Relaxed structures from a DFT study of Mg substituting for Si at the (112)[1-10] symmetric tilt grain boundary in C11b MoSi2

They can include metastable forms and reference structures, such as a clean host or a free molecule. Learned potentials proposed many of the starting structures, and made any amorphous part.

A slab (MgMo56Si111), relaxed in r2SCAN with the first 20 atoms held:
168
Lattice="9.056 0 0 4.528 9.0347 0 0 0 40.27" pbc="T T F"
Si 5.659 2.78 17.809
Si 10.187 2.78 17.809
Si 5.659 7.297 17.809
Si 10.187 7.297 17.809
Si 3.395 4.061 18.023
Si 7.923 4.061 18.023
Si 7.923 8.578 18.023
Si 12.451 8.578 18.023
Mo 1.131 0.563 19.155
Mo 5.659 0.563 19.155
Mo 5.659 5.081 19.155
Mo 10.187 5.081 19.155
Si 3.395 4.065 20.284
Si 7.923 4.065 20.284
Si 7.923 8.582 20.284
Si 12.451 8.582 20.284
Si 5.659 2.782 20.499
Si 10.187 2.782 20.499
Si 5.659 7.3 20.499
Si 10.187 7.3 20.499
Si 3.395 2.139 6.498
Si 7.923 2.139 6.498
Si 3.395 6.656 6.498
Si 7.923 6.656 6.498
Mo 5.659 2.809 7.292
Mo 10.187 2.809 7.292
Mo 5.659 7.326 7.292
Mo 10.187 7.326 7.292
Si 3.395 3.993 7.931
Si 7.923 3.993 7.931
Si 7.923 8.511 7.931
Si 12.451 8.511 7.931
Si 1.131 0.597 8.425
Si 5.659 0.597 8.425
Si 5.659 5.114 8.425
Si 10.187 5.114 8.425
Mo 3.395 1.732 9.191
Mo 7.923 1.732 9.191
Mo 3.395 6.249 9.191
Mo 7.923 6.249 9.191
Si 5.659 2.846 9.805
Si 10.187 2.846 9.805
Si 5.659 7.363 9.805
Si 10.187 7.363 9.805
Si 3.395 3.993 10.47
Si 7.923 3.993 10.47
Si 7.923 8.511 10.47
Si 12.451 8.511 10.47
Mo 1.131 0.601 11.131
Mo 5.659 0.601 11.131
Mo 5.659 5.118 11.131
Mo 10.187 5.118 11.131
Si 3.395 1.725 11.763
Si 7.923 1.725 11.763
Si 3.395 6.242 11.763
Si 7.923 6.242 11.763
Si 5.659 2.868 12.448
Si 10.187 2.868 12.448
Si 5.659 7.385 12.448
Si 10.187 7.385 12.448
Mo 3.395 3.997 13.073
Mo 7.923 3.997 13.073
Mo 7.923 8.514 13.073
Mo 12.451 8.514 13.073
Si 1.131 0.598 13.729
Si 5.659 0.598 13.729
Si 5.659 5.115 13.729
Si 10.187 5.115 13.729
Si 3.395 1.743 14.412
Si 7.923 1.743 14.412
Si 3.395 6.26 14.412
Si 7.923 6.26 14.412
Mo 5.659 2.866 15.064
Mo 10.187 2.866 15.064
Mo 5.659 7.384 15.064
Mo 10.187 7.384 15.064
Si 3.395 4.001 15.598
Si 7.923 4.001 15.598
Si 7.923 8.518 15.598
Si 12.451 8.518 15.598
Si 1.131 0.605 16.402
Si 5.659 0.605 16.402
Si 5.659 5.122 16.402
Si 10.187 5.122 16.402
Mo 3.395 1.738 16.955
Mo 7.923 1.738 16.955
Mo 3.395 6.256 16.955
Mo 7.923 6.256 16.955
Mo 3.395 1.741 21.354
Mo 7.923 1.741 21.354
Mo 3.395 6.259 21.353
Mo 7.923 6.259 21.353
Si 1.131 0.606 21.905
Si 5.659 0.606 21.903
Si 5.659 5.124 21.904
Si 10.187 5.123 21.902
Si 3.395 4.003 22.709
Si 7.923 4.003 22.709
Si 7.922 8.521 22.71
Si 12.451 8.521 22.71
Mo 5.659 2.868 23.242
Mo 10.186 2.867 23.243
Mo 5.659 7.386 23.246
Mo 10.187 7.385 23.244
Si 3.394 1.747 23.896
Si 7.923 1.747 23.896
Si 3.395 6.264 23.896
Si 7.922 6.264 23.896
Si 1.13 0.601 24.582
Si 5.658 0.6 24.573
Si 5.658 5.116 24.573
Si 10.186 5.115 24.567
Mo 3.395 4 25.236
Mo 7.922 3.999 25.236
Mo 7.92 8.518 25.238
Mo 12.452 8.518 25.238
Si 5.658 2.877 25.86
Si 10.186 2.875 25.862
Si 5.658 7.394 25.863
Si 10.186 7.394 25.859
Si 3.394 1.725 26.542
Si 7.922 1.725 26.542
Si 3.396 6.248 26.546
Si 7.92 6.249 26.546
Mo 1.13 0.609 27.188
Mo 5.658 0.607 27.171
Mo 5.658 5.124 27.177
Mo 10.186 5.125 27.161
Si 3.395 3.999 27.835
Si 7.922 3.999 27.835
Si 7.918 8.519 27.852
Si 12.454 8.518 27.852
Si 10.186 2.841 28.501
Si 5.658 2.85 28.506
Si 5.658 7.381 28.507
Si 10.186 7.371 28.493
Mo 3.405 1.727 29.138
Mo 7.911 1.727 29.138
Mo 3.394 6.248 29.134
Mo 7.922 6.248 29.134
Si 10.186 5.112 29.747
Si 5.658 0.592 29.794
Si 5.658 5.125 29.804
Si 1.13 0.632 29.904
Si 3.403 3.977 30.46
Si 7.913 3.977 30.46
Si 7.893 8.487 30.499
Si 12.479 8.487 30.498
Mo 10.186 2.942 31.028
Mo 5.658 2.834 31.077
Mo 5.658 7.316 31.069
Mo 10.186 7.362 31.058
Si 3.354 1.684 31.789
Si 7.962 1.683 31.789
Si 3.411 6.227 31.845
Si 7.905 6.227 31.846
Si 5.658 0.585 32.347
Si 10.185 5.14 32.254
Si 5.658 5.097 32.355
Mo 3.366 3.921 32.978
Mo 7.949 3.919 32.978
Mo 7.956 8.422 32.999
Mo 12.417 8.422 32.999
Mg 1.13 1.347 33.395
Si 5.659 7.834 33.639
Si 5.657 3.229 33.739
Si 10.187 7.668 33.684
Si 10.186 3.864 34.157

A slab (MgMo56Si111), relaxed in r2SCAN with the first 20 atoms held:
168
Lattice="9.056 0 0 4.528 9.0347 0 0 0 40.27" pbc="T T F"
Si 5.659 2.78 17.809
Si 10.187 2.78 17.809
Si 5.659 7.297 17.809
Si 10.187 7.297 17.809
Si 3.395 4.061 18.023
Si 7.923 4.061 18.023
Si 7.923 8.578 18.023
Si 12.451 8.578 18.023
Mo 1.131 0.563 19.155
Mo 5.659 0.563 19.155
Mo 5.659 5.081 19.155
Mo 10.187 5.081 19.155
Si 3.395 4.065 20.284
Si 7.923 4.065 20.284
Si 7.923 8.582 20.284
Si 12.451 8.582 20.284
Si 5.659 2.782 20.499
Si 10.187 2.782 20.499
Si 5.659 7.3 20.499
Si 10.187 7.3 20.499
Si 3.394 2.138 6.498
Si 7.923 2.138 6.498
Si 3.395 6.656 6.498
Si 7.923 6.656 6.498
Mo 5.659 2.809 7.291
Mo 10.187 2.809 7.291
Mo 5.659 7.326 7.291
Mo 10.187 7.326 7.291
Si 3.395 3.993 7.93
Si 7.923 3.993 7.93
Si 7.923 8.51 7.93
Si 12.451 8.51 7.93
Si 1.131 0.597 8.425
Si 5.659 0.597 8.425
Si 5.659 5.114 8.425
Si 10.187 5.114 8.425
Mo 3.395 1.732 9.19
Mo 7.923 1.732 9.19
Mo 3.395 6.249 9.19
Mo 7.923 6.249 9.19
Si 5.659 2.846 9.805
Si 10.187 2.846 9.805
Si 5.659 7.363 9.805
Si 10.187 7.363 9.805
Si 3.395 3.993 10.47
Si 7.923 3.993 10.47
Si 7.923 8.511 10.47
Si 12.451 8.511 10.47
Mo 1.131 0.601 11.13
Mo 5.659 0.601 11.13
Mo 5.659 5.118 11.13
Mo 10.187 5.118 11.13
Si 3.395 1.725 11.763
Si 7.923 1.725 11.763
Si 3.395 6.242 11.763
Si 7.923 6.242 11.763
Si 5.659 2.868 12.448
Si 10.187 2.868 12.448
Si 5.659 7.385 12.448
Si 10.187 7.385 12.448
Mo 3.395 3.997 13.073
Mo 7.923 3.997 13.073
Mo 7.923 8.514 13.073
Mo 12.451 8.514 13.073
Si 1.131 0.598 13.729
Si 5.659 0.598 13.729
Si 5.659 5.115 13.729
Si 10.187 5.115 13.729
Si 3.395 1.743 14.412
Si 7.923 1.743 14.412
Si 3.395 6.26 14.412
Si 7.923 6.26 14.412
Mo 5.659 2.866 15.064
Mo 10.187 2.866 15.064
Mo 5.659 7.384 15.063
Mo 10.187 7.384 15.063
Si 3.395 4.001 15.598
Si 7.923 4.001 15.598
Si 7.923 8.518 15.598
Si 12.451 8.518 15.598
Si 1.131 0.604 16.403
Si 5.659 0.604 16.403
Si 5.659 5.122 16.403
Si 10.187 5.122 16.403
Mo 3.395 1.738 16.955
Mo 7.923 1.738 16.955
Mo 3.395 6.256 16.954
Mo 7.923 6.256 16.954
Mo 3.395 1.741 21.353
Mo 7.923 1.741 21.352
Mo 3.395 6.259 21.353
Mo 7.923 6.259 21.352
Si 1.131 0.606 21.905
Si 5.659 0.606 21.905
Si 5.659 5.123 21.904
Si 10.187 5.123 21.904
Si 3.395 4.002 22.71
Si 7.923 4.002 22.709
Si 7.923 8.521 22.71
Si 12.451 8.52 22.709
Mo 5.659 2.867 23.242
Mo 10.186 2.867 23.242
Mo 5.659 7.384 23.241
Mo 10.186 7.384 23.241
Si 3.395 1.746 23.9
Si 7.923 1.745 23.896
Si 3.395 6.262 23.897
Si 7.923 6.264 23.896
Si 1.132 0.6 24.578
Si 5.658 0.6 24.578
Si 5.658 5.115 24.574
Si 10.187 5.115 24.573
Mo 3.395 3.997 25.234
Mo 7.923 3.998 25.235
Mo 7.923 8.516 25.234
Mo 12.451 8.514 25.232
Si 5.656 2.874 25.865
Si 10.189 2.874 25.865
Si 5.659 7.393 25.861
Si 10.186 7.393 25.861
Si 7.922 1.726 26.546
Si 3.395 6.242 26.541
Si 7.922 6.246 26.539
Si 3.394 1.73 26.564
Mo 1.127 0.604 27.171
Mo 5.662 0.604 27.171
Mo 5.66 5.125 27.169
Mo 10.185 5.125 27.17
Si 7.922 3.995 27.837
Si 12.45 8.516 27.835
Si 3.394 3.994 27.855
Si 7.922 8.521 27.852
Si 5.656 2.848 28.512
Si 10.189 2.848 28.512
Si 5.663 7.376 28.494
Si 10.182 7.376 28.494
Mo 3.394 1.73 29.109
Mo 7.923 1.719 29.133
Mo 3.395 6.242 29.125
Mo 7.922 6.246 29.128
Si 1.163 0.624 29.825
Si 5.626 0.624 29.825
Si 5.651 5.107 29.782
Si 10.194 5.107 29.782
Si 12.451 8.503 30.443
Si 3.394 3.945 30.542
Si 7.922 3.948 30.455
Si 7.922 8.509 30.529
Mo 5.701 2.882 31.083
Mo 10.144 2.882 31.083
Mo 5.653 7.367 31.052
Mo 10.192 7.367 31.052
Si 7.923 6.16 31.749
Si 7.922 1.697 31.848
Si 3.395 6.284 31.765
Mg 3.394 1.747 32.215
Si 5.696 5.157 32.333
Si 10.148 5.157 32.333
Si 1.133 0.533 32.364
Si 5.655 0.533 32.363
Mo 7.923 3.921 32.977
Mo 7.923 8.194 33.041
Mo 12.45 8.435 32.954
Mo 3.394 4.24 33.055
Si 5.595 3.3 33.735
Si 10.25 3.3 33.736
Si 5.61 7.65 33.745
Si 10.234 7.65 33.745
